Relaxed surfaces of NiRuP (F-43m)

Miller indices refer to the conventional cell with roughly a = 5.3 Å. A slab's termination, or an adsorbate's site, needn't be the most stable one. Unless it was free, the lattice is the bulk crystal's, which may come from another functional.

A (100) slab (6 Ni, 6 P and 6 Ru atoms), relaxed in RPBE:
18
Lattice="5.4192 0 0 0 5.4192 0 0 0 22.5489" pbc="T T F"
P 1.355 4.064 7.478
Ru 2.761 0.055 8.626
Ni 2.694 2.722 8.603
Ru 5.368 2.655 8.626
Ni 0.015 5.407 8.603
P 1.355 1.355 9.912
P 4.064 4.064 9.897
Ni 2.672 0 11.274
Ru 5.384 0 11.274
Ni 0.038 2.71 11.274
Ru 2.745 2.71 11.274
P 1.355 4.064 12.637
P 4.064 1.355 12.652
Ni 0.015 0.012 13.946
Ni 2.694 2.698 13.946
Ru 5.368 2.764 13.923
Ru 2.761 5.365 13.923
P 1.355 1.355 15.071

A (100) slab with N added as an adsorbate (1 N, 6 Ni, 6 P and 6 Ru atoms), relaxed in RPBE with the first 11 atoms held:
19
Lattice="5.4192 0 0 0 5.4192 0 0 0 22.5489" pbc="T T F"
P 1.355 4.064 6.228
Ru 2.761 0.055 7.376
Ni 2.694 2.722 7.353
Ru 5.368 2.655 7.376
Ni 0.015 5.407 7.353
P 4.064 4.064 8.647
P 1.355 1.355 8.662
Ni 2.672 0 10.024
Ru 5.384 0 10.024
Ni 0.038 2.71 10.024
Ru 2.745 2.71 10.024
P 4.064 1.355 11.372
P 1.355 4.064 11.358
Ru 5.367 2.763 12.75
Ru 2.762 5.366 12.75
Ni 2.72 2.723 12.799
Ni 5.409 5.406 12.799
N 4.064 4.064 13.434
P 1.355 1.355 13.956

A (100) slab with O added as an adsorbate (6 Ni, 1 O, 6 P and 6 Ru atoms), relaxed in RPBE with the first 11 atoms held:
19
Lattice="5.4192 0 0 0 5.4192 0 0 0 22.5489" pbc="T T F"
P 1.355 4.064 6.228
Ru 2.761 0.055 7.376
Ni 2.694 2.722 7.353
Ru 5.368 2.655 7.376
Ni 0.015 5.407 7.353
P 4.064 4.064 8.647
P 1.355 1.355 8.662
Ni 2.672 0 10.024
Ru 5.384 0 10.024
Ni 0.038 2.71 10.024
Ru 2.745 2.71 10.024
P 4.064 1.355 11.378
P 1.355 4.064 11.363
Ni 2.711 2.715 12.779
Ru 5.399 2.731 12.763
Ru 2.729 5.398 12.763
Ni 5.418 5.414 12.779
O 4.064 4.064 13.579
P 1.355 1.355 13.936

A (100) slab with O added as an adsorbate (6 Ni, 1 O, 6 P and 6 Ru atoms), relaxed in RPBE with the first 11 atoms held:
19
Lattice="5.4192 0 0 0 5.4192 0 0 0 22.5489" pbc="T T F"
P 1.355 4.064 6.228
Ru 2.761 0.055 7.376
Ni 2.694 2.722 7.353
Ru 5.368 2.655 7.376
Ni 0.015 5.407 7.353
P 4.064 4.064 8.647
P 1.355 1.355 8.662
Ni 2.672 0 10.024
Ru 5.384 0 10.024
Ni 0.038 2.71 10.024
Ru 2.745 2.71 10.024
P 4.064 1.354 11.41
P 1.355 4.065 11.391
Ni 0.033 0.028 12.683
Ni 2.676 2.68 12.683
Ru 5.336 2.798 12.675
Ru 2.793 5.33 12.675
P 1.355 1.355 13.871
O 1.357 1.351 15.378
